Relaxed structures: PbGeO3/NaSbO3 on La0.5Y0.5GaO3(001)

Each layer is strained to the substrate's lattice, and an alloy is one ordered cell. In a superlattice, the layers' middles were held while the interfaces relaxed.

Bulk PbGeO3, strained in its (001) plane, started from a⁻a⁻c⁻ tilts (PbGeO3), relaxed in r2SCAN:
{"group": "C2/c", "cell": {"a": 9.401, "b": 5.441, "c": 5.441, "beta": 125.36}, "sites": [["Ge", "4d", 0.25, 0.25, 0.5], ["O", "4e", 0, 0.2488, 0.25], ["O", "8f", 0.2494, 0.4998, 0.7497], ["Pb", "4e", 0, 0.2498, 0.75]]}

A superlattice of the two layers (13 Ge, 11 Na, 72 O, 13 Pb and 11 Sb atoms), relaxed in r2SCAN:
120
Lattice="5.441 0 0 0 5.441 0 0 0 46.015" pbc="T T T"
Ge 2.692 2.703 0.111
Sb 0.001 5.425 0.079
O 3.888 1.223 0.217
O 4.206 3.886 0.218
Na 5.42 2.573 1.877
O 2.315 2.806 1.912
Na 2.741 5.27 1.874
O 0.428 0.101 1.964
O 3.819 1.092 3.512
O 4.343 3.822 3.509
Sb 2.724 2.711 3.829
Sb 5.43 5.434 3.872
O 1.108 1.592 4.185
O 1.606 4.31 4.178
Na 2.676 0.2 5.749
O 3.194 2.592 5.756
Na 0.038 2.915 5.752
O 4.953 5.308 5.772
O 1.112 1.6 7.328
O 1.609 4.321 7.328
Sb 0 0 7.672
Sb 2.72 2.72 7.672
O 3.832 1.12 8.016
O 4.329 3.841 8.016
O 0.476 0.124 9.59
Na 5.402 2.519 9.59
O 2.244 2.845 9.59
Na 2.759 5.24 9.59
O 3.832 1.12 11.164
O 4.329 3.841 11.164
Sb 0 0 11.508
Sb 2.72 2.72 11.508
O 1.112 1.6 11.852
O 1.609 4.321 11.852
Na 2.682 0.201 13.426
O 3.197 2.596 13.426
Na 0.039 2.922 13.426
O 4.965 5.317 13.426
O 1.107 1.604 14.992
O 1.611 4.327 15.024
Sb 5.433 0.006 15.337
Sb 2.722 2.717 15.336
O 3.821 1.112 15.67
O 4.33 3.839 15.689
O 0.428 0.159 17.254
Na 5.414 2.55 17.272
O 2.276 2.79 17.252
Na 2.736 5.248 17.25
O 3.812 1.108 18.912
O 4.314 3.848 18.889
Sb 0.002 0.003 19.175
Sb 2.7 2.714 19.178
O 1.621 4.349 19.32
O 1.062 1.65 19.493
O 3.011 2.759 21.135
O 5.259 5.332 21.142
Pb 2.719 0.012 21.322
Na 5.425 2.768 21.357
O 1.343 1.384 22.924
Ge 5.436 0.004 23.041
Ge 2.738 2.725 23.038
O 1.373 4.083 22.954
O 4.078 1.355 23.116
O 4.074 4.096 23.157
Pb 0.005 2.719 24.927
O 0.08 0.016 24.952
O 2.647 2.708 24.953
Pb 2.737 5.438 24.98
O 4.084 1.361 26.836
O 4.082 4.085 26.824
Ge 0.013 0.002 26.862
O 1.363 1.361 26.909
Ge 2.716 2.719 26.861
O 1.363 4.082 26.895
O 2.747 2.726 28.773
Pb 5.44 2.721 28.766
Pb 2.726 5.44 28.774
O 5.418 5.437 28.774
Ge 0 0 30.681
O 1.36 1.36 30.68
O 4.081 1.36 30.683
Ge 2.72 2.72 30.681
O 1.36 4.081 30.68
O 4.081 4.081 30.683
O 0.002 0 32.598
Pb 2.721 0 32.598
Pb 0 2.721 32.598
O 2.719 2.72 32.598
Ge 0 0 34.515
O 1.36 1.36 34.516
O 4.081 1.36 34.513
Ge 2.72 2.72 34.515
O 1.36 4.081 34.516
O 4.081 4.081 34.513
Pb 2.72 0 36.431
O 5.439 0 36.431
Pb 0 2.72 36.431
O 2.722 2.721 36.431
Ge 0.006 0.002 38.334
O 1.359 1.367 38.32
Ge 2.716 2.723 38.343
O 1.363 4.087 38.32
O 4.081 1.366 38.363
O 4.08 4.086 38.363
O 0.053 0.013 40.24
Pb 0.002 2.717 40.242
Pb 2.723 5.436 40.242
O 2.667 2.734 40.26
Ge 5.428 0.006 42.135
O 4.099 1.379 42.093
O 4.072 4.11 42.092
O 1.357 1.365 42.227
Ge 2.736 2.728 42.187
O 1.35 4.096 42.226
Pb 2.703 0.023 44.048
Pb 0.002 2.733 44.045
O 5.306 0.012 44.073
O 2.86 2.726 44.082
O 1.249 1.511 45.837
O 1.52 4.179 45.844
